Relaxed structures: Fm-3m TiN(100) on Pm-3m MgAu(100)

5 cells of TiN(100) on 4 of MgAu(100), with [031] along [010]; the film is strained by −2.8% and −2.8% in the plane and +1.1% along its normal. The learned potential PET-MAD placed the film on the substrate, for up to three pairs of terminations. DFT then relaxed up to 6 Å on each side of the interface, with the rest of the substrate held and the rest of the film rigid, and the same atoms of each slab alone.

The interface (16 Au, 16 Mg, 30 N and 30 Ti atoms), relaxed in r2SCAN+rVV10:
92
Lattice="6.5066 0 0 0 6.5066 0 0 0 38.4" pbc="T T F"
Mg 3.25 0.001 6.903
Mg 6.503 0.001 6.903
Mg 3.25 3.254 6.903
Mg 6.503 3.254 6.903
Au 1.626 1.627 8.378
Au 4.879 1.627 8.378
Au 1.626 4.881 8.378
Au 4.879 4.881 8.378
Mg 3.252 0.002 10.073
Mg 6.506 0.002 10.073
Mg 3.252 3.255 10.073
Mg 6.506 3.255 10.073
Au 1.627 1.627 11.675
Au 4.88 1.627 11.675
Au 1.627 4.88 11.675
Au 4.88 4.88 11.675
Mg 3.254 -0.001 13.318
Mg 0.001 3.255 13.32
Mg 3.254 3.254 13.304
Mg 0.001 6.506 13.33
Au 1.665 1.634 14.947
Au 4.872 1.662 14.946
Au 1.638 4.844 14.951
Au 4.843 4.873 14.951
Mg 0.001 0.003 16.535
Mg 3.254 0.003 16.613
Mg 0.001 3.251 16.605
Mg 3.256 3.249 16.694
Au 4.886 1.519 18.112
Au 1.517 1.627 18.11
Au 4.987 4.88 18.1
Au 1.624 4.982 18.101
Ti 4.517 0.618 20.763
N 2.572 1.271 20.775
Ti 0.601 1.927 20.763
N 5.172 2.59 20.775
Ti 3.212 3.232 20.78
N 1.253 3.873 20.777
Ti 5.825 4.535 20.763
N 3.855 5.19 20.777
Ti 1.91 5.843 20.763
N 6.468 6.484 20.794
N 4.514 0.63 22.85
N 3.213 3.231 22.838
Ti 2.561 1.274 22.895
N 0.612 1.93 22.85
Ti 5.17 2.58 22.895
Ti 1.256 3.883 22.895
N 5.813 4.532 22.851
Ti 3.864 5.187 22.895
N 1.912 5.832 22.851
Ti 6.467 6.484 22.899
Ti 4.516 0.628 24.996
N 2.563 1.28 25.04
Ti 0.61 1.928 24.996
N 5.165 2.581 25.041
Ti 3.213 3.231 24.983
N 1.262 3.881 25.041
Ti 5.815 4.534 24.997
N 3.863 5.183 25.041
Ti 1.91 5.834 24.996
N 6.466 6.484 25.041
N 4.516 0.628 27.139
N 0.612 1.93 27.139
N 3.215 3.231 27.139
N 5.817 4.532 27.139
N 1.913 5.834 27.139
Ti 2.563 1.28 27.172
Ti 5.165 2.581 27.172
Ti 1.262 3.883 27.172
Ti 3.864 5.184 27.172
Ti 6.467 6.485 27.172
Ti 4.511 0.627 29.266
N 2.561 1.278 29.289
Ti 0.608 1.928 29.266
N 5.164 2.579 29.289
Ti 3.21 3.229 29.266
N 1.26 3.88 29.289
Ti 5.813 4.531 29.266
N 3.863 5.182 29.289
Ti 1.909 5.832 29.266
N 6.465 6.483 29.289
Ti 2.562 1.277 31.296
Ti 5.165 2.579 31.296
Ti 1.26 3.88 31.296
Ti 3.863 5.181 31.296
Ti 6.466 6.483 31.296
N 4.515 0.629 31.511
N 0.611 1.93 31.511
N 3.213 3.231 31.511
N 5.816 4.533 31.511
N 1.912 5.834 31.511

The strained slab of Fm-3m TiN(100) alone (30 N and 30 Ti atoms), relaxed in r2SCAN+rVV10:
60
Lattice="6.5066 0 0 0 6.5066 0 0 0 24" pbc="T T F"
N 2.564 1.28 6.592
N 5.167 2.581 6.592
N 1.263 3.882 6.592
N 3.866 5.184 6.592
N 6.468 6.485 6.592
Ti 4.516 0.629 6.792
Ti 0.612 1.93 6.792
Ti 3.215 3.232 6.792
Ti 5.818 4.533 6.792
Ti 1.914 5.834 6.792
N 4.516 0.629 8.778
Ti 2.564 1.28 8.829
N 0.612 1.93 8.778
Ti 5.167 2.581 8.829
N 3.215 3.232 8.778
Ti 1.263 3.882 8.829
N 5.818 4.533 8.778
Ti 3.866 5.184 8.829
N 1.914 5.834 8.778
Ti 6.468 6.485 8.829
Ti 4.516 0.629 10.88
Ti 0.612 1.93 10.88
Ti 3.215 3.232 10.88
Ti 5.817 4.533 10.88
Ti 1.913 5.834 10.88
N 2.564 1.28 10.96
N 5.167 2.581 10.96
N 1.263 3.882 10.96
N 3.865 5.184 10.96
N 6.468 6.485 10.96
N 4.517 0.629 13.054
Ti 2.564 1.28 13.087
N 0.613 1.93 13.054
Ti 5.167 2.581 13.087
N 3.216 3.231 13.054
Ti 1.263 3.883 13.087
N 5.819 4.533 13.054
Ti 3.865 5.184 13.087
N 1.915 5.834 13.054
Ti 6.468 6.485 13.087
Ti 4.513 0.627 15.181
N 2.562 1.278 15.204
Ti 0.609 1.928 15.181
N 5.165 2.579 15.204
Ti 3.211 3.23 15.181
N 1.261 3.88 15.204
Ti 5.814 4.531 15.181
N 3.864 5.182 15.204
Ti 1.91 5.832 15.181
N 6.466 6.483 15.204
Ti 2.563 1.278 17.212
Ti 5.166 2.579 17.212
Ti 1.262 3.88 17.212
Ti 3.864 5.181 17.212
Ti 6.467 6.483 17.212
N 4.516 0.629 17.427
N 0.612 1.93 17.427
N 3.215 3.231 17.427
N 5.817 4.533 17.427
N 1.913 5.834 17.427

The interface (16 Au, 16 Mg, 30 N and 30 Ti atoms), relaxed in r2SCAN+rVV10:
92
Lattice="6.5066 0 0 0 6.5066 0 0 0 38.4" pbc="T T F"
Au 1.624 1.624 6.996
Au 4.877 1.624 6.996
Au 1.624 4.878 6.996
Au 4.877 4.878 6.996
Mg 3.251 3.252 8.46
Mg 6.504 3.252 8.46
Mg 3.251 6.505 8.46
Mg 6.504 6.505 8.46
Au 1.627 1.628 10.167
Au 4.88 1.628 10.167
Au 1.627 4.881 10.167
Au 4.88 4.881 10.167
Mg 0 0 11.774
Mg 3.253 0 11.774
Mg 0 3.253 11.774
Mg 3.253 3.253 11.774
Au 1.626 1.634 13.404
Au 4.88 1.63 13.41
Au 1.633 4.872 13.41
Au 4.875 4.875 13.398
Mg 3.246 6.503 15.042
Mg 6.501 6.502 15.031
Mg 3.267 3.242 15.065
Mg 6.506 3.27 15.055
Au 4.901 1.597 16.494
Au 1.631 4.894 16.494
Au 1.603 1.634 16.874
Au 4.856 4.89 16.947
Mg 3.519 0.409 18.358
Mg 6.19 2.873 18.36
Mg 2.836 3.548 18.365
Mg 0.373 6.22 18.355
N 3.553 0.958 20.561
N 6.164 2.311 20.561
N 2.282 3.583 20.563
N 0.928 6.193 20.56
Ti 1.605 1.634 20.749
Ti 5.482 0.333 20.837
Ti 4.235 2.935 20.84
Ti 0.304 4.265 20.838
N 4.858 4.888 20.752
Ti 2.906 5.511 20.839
N 5.506 0.336 22.84
Ti 3.547 0.98 22.847
N 1.605 1.634 22.793
Ti 6.17 2.289 22.847
N 4.211 2.932 22.842
Ti 2.26 3.576 22.846
N 0.307 4.24 22.841
N 2.903 5.535 22.841
Ti 0.95 6.198 22.847
Ti 4.858 4.887 22.878
Ti 5.51 0.334 24.942
Ti 1.606 1.634 24.923
Ti 4.208 2.933 24.942
Ti 0.306 4.236 24.942
Ti 2.906 5.538 24.942
N 3.557 0.983 24.987
N 6.162 2.284 24.988
N 2.256 3.585 24.988
N 4.859 4.887 25.009
N 0.956 6.189 24.988
N 5.51 0.332 27.092
Ti 3.557 0.984 27.125
N 1.606 1.633 27.092
Ti 6.16 2.285 27.125
N 4.209 2.935 27.092
Ti 2.256 3.586 27.125
N 0.305 4.236 27.092
Ti 4.859 4.888 27.125
N 2.908 5.537 27.092
Ti 0.955 6.189 27.125
Ti 5.506 0.33 29.219
N 3.556 0.981 29.241
Ti 1.602 1.632 29.219
N 6.158 2.283 29.241
Ti 4.205 2.933 29.219
N 2.254 3.584 29.241
Ti 0.3 4.234 29.219
N 4.857 4.885 29.241
Ti 2.903 5.536 29.219
N 0.953 6.187 29.241
Ti 3.556 0.981 31.249
Ti 6.159 2.282 31.249
Ti 2.255 3.584 31.249
Ti 4.857 4.885 31.249
Ti 0.953 6.186 31.249
N 5.509 0.332 31.464
N 1.605 1.634 31.464
N 4.208 2.935 31.464
N 0.304 4.236 31.464
N 2.906 5.538 31.464
